Relaxed surfaces of LiTe8Ni16Si24 (P-3m1)

Miller indices refer to the conventional cell with roughly a = 7.6 Å, c = 15.4 Å. A slab's termination, or an adsorbate's site, needn't be the most stable one. Unless it was free, the lattice is the bulk crystal's, which may come from another functional.

A (0001) slab (1 Li, 16 Ni, 24 Si and 8 Te atoms), relaxed in RPBE with the first 21 atoms held:
49
Lattice="7.7774 0 0 -3.8887 6.7354 0 0 0 28.4522" pbc="T T F"
Li 0 0 6.432
Te 3.889 2.245 7.93
Te 0 2.287 7.862
Te -1.908 5.592 7.862
Te 1.908 5.592 7.862
Ni 0 0 9.253
Ni 3.889 0.007 9.272
Ni 1.951 3.364 9.272
Ni 5.827 3.364 9.272
Si 1.94 1.12 10.052
Si 5.838 1.12 10.052
Si 0 4.49 10.104
Si 3.889 4.496 10.052
Si 0 0 11.592
Si -1.938 3.372 11.604
Si 1.938 3.372 11.604
Si 0 6.728 11.604
Ni 1.941 1.121 12.413
Ni 5.836 1.121 12.413
Ni 3.889 4.494 12.413
Ni 0 4.49 12.463
Si 0 2.24 13.188
Si 3.889 2.245 13.175
Si -1.949 5.615 13.188
Si 1.949 5.615 13.188
Si 1.943 1.122 14.785
Si 5.835 1.122 14.785
Si 0 4.49 14.809
Si 3.889 4.492 14.785
Ni 3.889 2.245 15.545
Ni 0 2.24 15.557
Ni -1.949 5.615 15.557
Ni 1.949 5.615 15.557
Si 0 0 16.374
Si 3.889 0.001 16.362
Si 1.946 3.367 16.362
Si 5.832 3.367 16.362
Si 0 2.241 17.915
Si 3.889 2.245 17.908
Si -1.948 5.615 17.915
Si 1.948 5.615 17.915
Ni 0 0 18.692
Ni 3.889 0 18.68
Ni -1.944 3.368 18.68
Ni 1.944 3.368 18.68
Te 1.948 1.125 20.026
Te 5.83 1.125 20.026
Te 0 4.49 20.027
Te 3.889 4.486 20.026

A (0001) slab with H added as an adsorbate (1 H, 1 Li, 16 Ni, 24 Si and 8 Te atoms), relaxed in RPBE with the first 28 atoms held:
50
Lattice="7.7774 0 0 -3.8887 6.7354 0 0 0 28.4522" pbc="T T F"
Te 1.947 1.124 5.915
Te 5.831 1.124 5.915
Te 0 4.49 5.93
Te 3.889 4.487 5.915
Ni 0 0 7.251
Ni 3.889 0.004 7.267
Ni 1.948 3.366 7.267
Ni 5.829 3.366 7.267
Si 0 2.241 8.03
Si -1.948 5.615 8.03
Si 1.948 5.615 8.03
Si 3.889 2.245 8.055
Si 0 0 9.568
Si 3.889 0.008 9.581
Si 1.951 3.364 9.581
Si 5.827 3.364 9.581
Ni 0 2.242 10.389
Ni 3.889 2.245 10.439
Ni -1.947 5.615 10.389
Ni 1.947 5.615 10.389
Si 0 4.49 11.14
Si 1.94 1.12 11.169
Si 5.837 1.12 11.169
Si 3.889 4.495 11.169
Si 0 2.241 12.76
Si 3.889 2.245 12.789
Si -1.948 5.615 12.76
Si 1.948 5.615 12.76
Ni 1.954 1.121 13.54
Ni 5.804 1.139 13.529
Ni 0.015 4.482 13.483
Ni 3.895 4.483 13.54
Si 7.758 0.011 14.304
Si -1.924 3.388 14.388
Si 1.962 3.358 14.378
Si -0.007 6.708 14.388
Si 0.053 4.46 15.84
Si 1.941 1.046 15.916
Si 5.8 1.142 15.888
Si 3.954 4.532 15.916
Ni 7.719 0.034 16.577
Ni 2.024 3.322 16.682
Ni -1.879 3.389 16.74
Ni 0.014 6.668 16.74
Te 3.955 2.207 17.999
Te 0.108 2.17 18.052
Te 2.064 5.557 18.052
Te -1.656 5.447 18.437
Li -3.771 6.668 19.534
H -0.516 4.788 19.556

A (0001) slab with H added as an adsorbate (1 H, 1 Li, 16 Ni, 24 Si and 8 Te atoms), relaxed in RPBE with the first 28 atoms held:
50
Lattice="7.7774 0 0 -3.8887 6.7354 0 0 0 28.4522" pbc="T T F"
Te 1.947 1.124 5.915
Te 5.831 1.124 5.915
Te 0 4.49 5.93
Te 3.889 4.487 5.915
Ni 0 0 7.251
Ni 3.889 0.004 7.267
Ni 1.948 3.366 7.267
Ni 5.829 3.366 7.267
Si 0 2.241 8.03
Si -1.948 5.615 8.03
Si 1.948 5.615 8.03
Si 3.889 2.245 8.055
Si 0 0 9.568
Si 3.889 0.008 9.581
Si 1.951 3.364 9.581
Si 5.827 3.364 9.581
Ni 0 2.242 10.389
Ni 3.889 2.245 10.439
Ni -1.947 5.615 10.389
Ni 1.947 5.615 10.389
Si 0 4.49 11.14
Si 1.94 1.12 11.169
Si 5.837 1.12 11.169
Si 3.889 4.495 11.169
Si 0 2.241 12.76
Si 3.889 2.245 12.789
Si -1.948 5.615 12.76
Si 1.948 5.615 12.76
Ni 1.943 1.114 13.537
Ni 5.82 1.113 13.54
Ni -0.009 4.489 13.486
Ni 3.922 4.519 13.529
Si 1.963 3.386 14.282
Si -0.01 0.026 14.402
Si -1.932 3.354 14.383
Si -0.016 6.715 14.379
Si 0.014 4.43 15.849
Si 5.787 1.097 15.917
Si 1.904 1.172 15.909
Si 3.93 4.531 15.888
Ni 2.006 3.413 16.552
Ni 5.82 3.319 16.725
Ni -0.063 6.699 16.692
Ni 7.726 0.037 16.754
Te 3.777 2.227 18.001
Te 1.823 5.491 18.066
Te -1.979 5.569 18.061
Te -0.11 2.245 18.347
H 6.486 1.43 19.497
Li 3.766 6.574 19.575

A (0001) slab with H added as an adsorbate (1 H, 1 Li, 16 Ni, 24 Si and 8 Te atoms), relaxed in RPBE with the first 21 atoms held:
50
Lattice="7.7774 0 0 -3.8887 6.7354 0 0 0 28.4522" pbc="T T F"
Li 0 0 6.432
Te 3.889 2.245 7.93
Te 0 2.287 7.862
Te -1.908 5.592 7.862
Te 1.908 5.592 7.862
Ni 0 0 9.253
Ni 3.889 0.007 9.272
Ni 1.951 3.364 9.272
Ni 5.827 3.364 9.272
Si 1.94 1.12 10.052
Si 5.838 1.12 10.052
Si 0 4.49 10.104
Si 3.889 4.496 10.052
Si 0 0 11.592
Si -1.938 3.372 11.604
Si 1.938 3.372 11.604
Si 0 6.728 11.604
Ni 1.941 1.121 12.413
Ni 5.836 1.121 12.413
Ni 3.889 4.494 12.413
Ni 0 4.49 12.463
Si -0.007 2.237 13.186
Si 3.896 2.241 13.175
Si -1.953 5.618 13.197
Si 1.948 5.623 13.186
Si 1.942 1.133 14.791
Si 5.851 1.112 14.772
Si -0.022 4.503 14.822
Si 3.878 4.487 14.791
Ni 3.932 2.22 15.542
Ni -0.015 2.244 15.552
Ni -1.982 5.634 15.565
Ni 1.938 5.626 15.552
Si 1.959 3.36 16.285
Si 7.745 0.019 16.401
Si -1.937 3.39 16.405
Si -0.015 6.718 16.405
Si 3.936 2.218 17.902
Si 0.002 2.309 17.93
Si -2.007 5.649 17.936
Si 1.89 5.58 17.93
Ni 2.002 3.335 18.539
Ni 7.705 0.042 18.702
Ni -1.956 3.432 18.748
Ni -0.061 6.713 18.748
Te 1.858 1.239 20.001
Te 5.774 1.157 20.031
Te 3.745 4.507 20.001
Te -0.261 4.641 20.391
H -1.474 5.341 21.406
